Relaxed crystal structures

TaPd2Ge3 (Pmc21), relaxed in r2SCAN:
{"group": "Pmc2_1", "cell": {"a": 3.648, "b": 9.479, "c": 5.672}, "sites": [["Ta", "2a", 0, 0.1051, 0], ["Pd", "2a", 0, 0.2134, 0.4945], ["Pd", "2b", 0.5, 0.4619, 0.5146], ["Ge", "2a", 0, 0.3822, 0.8337], ["Ge", "2b", 0.5, 0.0618, 0.6783], ["Ge", "2b", 0.5, 0.2815, 0.1927]]}

TaPd2Ge3 (P212121), relaxed in r2SCAN:
{"group": "P2_12_12_1", "cell": {"a": 5.059, "b": 4.967, "c": 15.832}, "sites": [["Ta", "4a", 0.1298, 0.1284, 0.3806], ["Pd", "4a", 0.0938, 0.1246, 0.0188], ["Pd", "4a", 0.1388, 0.1449, 0.7254], ["Ge", "4a", 0.848, 0.838, 0.2747], ["Ge", "4a", 0.7946, 0.8701, 0.6194], ["Ge", "4a", 0.8509, 0.7889, 0.9319]]}

TaPd2Ge3 (Cmcm), relaxed in r2SCAN:
{"group": "Cmcm", "cell": {"a": 2.967, "b": 17.259, "c": 7.579}, "sites": [["Ta", "4a", 0, 0, 0], ["Pd", "8f", 0, 0.1798, 0.0615], ["Ge", "4c", 0, 0.5814, 0.25], ["Ge", "4c", 0, 0.4188, 0.25], ["Ge", "4c", 0, 0.7735, 0.25]]}

TaPd2Ge3 (Pnma), relaxed in r2SCAN:
{"group": "Pnma", "cell": {"a": 17.263, "b": 3.524, "c": 6.63}, "sites": [["Ta", "4c", -0.0008, 0.25, 0.1658], ["Pd", "4c", 0.3308, 0.25, 0.2115], ["Pd", "4c", 0.6666, 0.25, 0.1869], ["Ge", "4c", 0.0547, 0.25, 0.5664], ["Ge", "4c", 0.385, 0.25, 0.5759], ["Ge", "4c", 0.7332, 0.25, 0.5683]]}

TaPd2Ge3 (Pbam), relaxed in r2SCAN:
{"group": "Pbam", "cell": {"a": 5.668, "b": 19.45, "c": 3.643}, "sites": [["Ta", "4g", 0.1811, 0.0592, 0], ["Pd", "4g", 0.6691, 0.1102, 0], ["Pd", "4h", 0.6941, 0.2313, 0.5], ["Ge", "4g", 1.0139, 0.1925, 0], ["Ge", "4h", 0.8168, 0.0391, 0.5], ["Ge", "4h", 0.3665, 0.1444, 0.5]]}

TaPd2Ge3 (P21/m), relaxed in r2SCAN:
{"group": "P2_1/m", "cell": {"a": 5.663, "b": 3.641, "c": 19.062, "beta": 89.63}, "sites": [["Ta", "2e", 0.996, 0.25, 0.2213], ["Ta", "2e", 0.494, 0.25, 0.1176], ["Pd", "2e", 0.49, 0.25, 0.2762], ["Pd", "2e", 0.9854, 0.25, 0.0615], ["Pd", "2e", 0.5079, 0.75, 0.4003], ["Pd", "2e", 0.0045, 0.75, 0.4378], ["Ge", "2e", 0.6747, 0.75, 0.1993], ["Ge", "2e", 0.1684, 0.75, 0.1364], ["Ge", "2e", 0.1881, 0.75, 0.3083], ["Ge", "2e", 0.6644, 0.75, 0.0223], ["Ge", "2e", 0.829, 0.25, 0.3582], ["Ge", "2e", 0.3151, 0.25, 0.4727]]}

TaPd2Ge3 (Pmn21), relaxed in r2SCAN:
{"group": "Pmn2_1", "cell": {"a": 3.513, "b": 9.359, "c": 6.147}, "sites": [["Ta", "2a", 0, 1.003, 0.26], ["Pd", "2a", 0, 0.3475, 0.221], ["Pd", "2a", 0, 0.6542, 0.3047], ["Ge", "2a", 0, 0.1705, 0.9209], ["Ge", "2a", 0, 0.4668, 0.5878], ["Ge", "2a", 0, 0.8027, 0.9364]]}

TaPd2Ge3 (Pnma), relaxed in r2SCAN:
{"group": "Pnma", "cell": {"a": 5.867, "b": 3.505, "c": 19.314}, "sites": [["Ta", "4c", -0.0065, 0.25, 0.0596], ["Pd", "4c", 0.4957, 0.25, 0.1025], ["Pd", "4c", 0.5073, 0.75, 0.2276], ["Ge", "4c", 0.8222, 0.25, 0.1924], ["Ge", "4c", 0.6636, 0.75, 0.023], ["Ge", "4c", 0.1837, 0.75, 0.1454]]}

VPd2Ge3 (Pmc21), no spin, relaxed in r2SCAN:
{"group": "Pmc2_1", "cell": {"a": 3.538, "b": 9.323, "c": 5.61}, "sites": [["V", "2a", 0, 0.1062, 0], ["Pd", "2a", 0, 0.2033, 0.4971], ["Pd", "2b", 0.5, 0.4596, 0.5118], ["Ge", "2a", 0, 0.3734, 0.8349], ["Ge", "2b", 0.5, 0.0459, 0.6978], ["Ge", "2b", 0.5, 0.2749, 0.1851]]}

VPd2Ge3 (Pnma), no spin, relaxed in r2SCAN:
{"group": "Pnma", "cell": {"a": 5.796, "b": 3.42, "c": 18.944}, "sites": [["V", "4c", -0.007, 0.25, 0.0567], ["Pd", "4c", 0.4947, 0.25, 0.1014], ["Pd", "4c", 0.4995, 0.75, 0.2276], ["Ge", "4c", 0.823, 0.25, 0.1888], ["Ge", "4c", 0.6783, 0.75, 0.0226], ["Ge", "4c", 0.1737, 0.75, 0.1405]]}

TaPd2Ge3 (I4/mmm), relaxed in r2SCAN:
{"group": "I4/mmm", "cell": {"a": 3.866, "c": 25.41}, "sites": [["Ta", "4e", 0, 0, 0.1719], ["Pd", "8g", 0, 0.5, 0.0755], ["Ge", "2a", 0, 0, 0], ["Ge", "2b", 0, 0, 0.5], ["Ge", "4e", 0, 0, 0.3566], ["Ge", "4d", 0, 0.5, 0.25]]}
